Relaxed structures: Li2RaGeSe4

In Li2RaGeSe4, a fraction x of the Se atoms was replaced by Te. Every composition used one cell of 8 atoms with 4 of these sites, and the atoms and the lattice relaxed.

Li2RaGeTeSe3 (Cm), relaxed in PBEsol (VASP):
{"group": "Cm", "cell": {"a": 8.594, "b": 9.917, "c": 6.66, "beta": 129.37}, "sites": [["Ge", "2a", 0.0197, 0.5, 0.0206], ["Li", "4b", 0.4812, 0.2372, 0.4967], ["Ra", "2a", 0.4886, 0.5, 0.9783], ["Se", "2a", 0.0317, 0.5, 0.3868], ["Se", "4b", 0.1739, 0.3052, 0.009], ["Te", "2a", 0.1497, 0, 0.6029]]}

Li2RaGeTeSe3 (Cm), relaxed in r2SCAN (VASP):
{"group": "Cm", "cell": {"a": 8.808, "b": 9.996, "c": 6.736, "beta": 129.73}, "sites": [["Ge", "2a", 0.0187, 0.5, 0.0204], ["Li", "4b", 0.4847, 0.2377, 0.4952], ["Ra", "2a", 0.487, 0.5, 0.9782], ["Se", "2a", 0.0328, 0.5, 0.3838], ["Se", "4b", 0.1693, 0.3075, 0.0092], ["Te", "2a", 0.1535, 0, 0.6087]]}

Li2RaGeTe2Se2 (Fmm2), relaxed in PBEsol (VASP):
{"group": "Fmm2", "cell": {"a": 9.986, "b": 10.655, "c": 8.644}, "sites": [["Ge", "4a", 0, 0, 0.4812], ["Li", "8b", 0.25, 0.25, 0.2834], ["Ra", "4a", 0, 0, 0.997], ["Se", "8d", 0.1946, 0, 0.3242], ["Te", "8c", 0, 0.1982, 0.6533]]}

Li2RaGeTe2Se2 (Fmm2), relaxed in r2SCAN (VASP):
{"group": "Fmm2", "cell": {"a": 10.092, "b": 10.734, "c": 8.889}, "sites": [["Ge", "4a", 0, 0, 0.4826], ["Li", "8b", 0.25, 0.25, 0.2767], ["Ra", "4a", 0, 0, 0.9992], ["Se", "8d", 0.1918, 0, 0.3299], ["Te", "8c", 0, 0.1955, 0.6525]]}

Li2RaGeTe3Se (Cm), relaxed in PBEsol (VASP):
{"group": "Cm", "cell": {"a": 8.83, "b": 10.649, "c": 6.791, "beta": 130.18}, "sites": [["Ge", "2a", 0.4982, 0, 0.9784], ["Li", "4b", 0.4877, 0.2365, 0.5063], ["Ra", "2a", 0.0096, 0, 0.0127], ["Se", "2a", 0.476, 0, 0.61], ["Te", "2a", 0.3658, 0.5, 0.393], ["Te", "4b", 0.3375, 0.1981, 0.9966]]}

Li2RaGeTe3Se (Cm), relaxed in r2SCAN (VASP):
{"group": "Cm", "cell": {"a": 9.085, "b": 10.73, "c": 6.87, "beta": 130.37}, "sites": [["Ge", "2a", 0.4976, 0, 0.9785], ["Li", "4b", 0.4913, 0.2363, 0.5083], ["Ra", "2a", 0.0108, 0, 0.0154], ["Se", "2a", 0.4731, 0, 0.6129], ["Te", "2a", 0.3574, 0.5, 0.387], ["Te", "4b", 0.3392, 0.1959, 0.9948]]}

Li2RaGeTe4 (I-42m), relaxed in PBEsol (VASP):
{"group": "I-42m", "cell": {"a": 7.584, "c": 8.907}, "sites": [["Ge", "2b", 0, 0, 0.5], ["Li", "4d", 0, 0.5, 0.25], ["Ra", "2a", 0, 0, 0], ["Te", "8i", 0.1976, 0.1976, 0.3325]]}

Li2RaGeTe4 (I-42m), relaxed in r2SCAN (VASP):
{"group": "I-42m", "cell": {"a": 7.651, "c": 9.179}, "sites": [["Ge", "2b", 0, 0, 0.5], ["Li", "4d", 0, 0.5, 0.25], ["Ra", "2a", 0, 0, 0], ["Te", "8i", 0.1952, 0.1952, 0.3362]]}
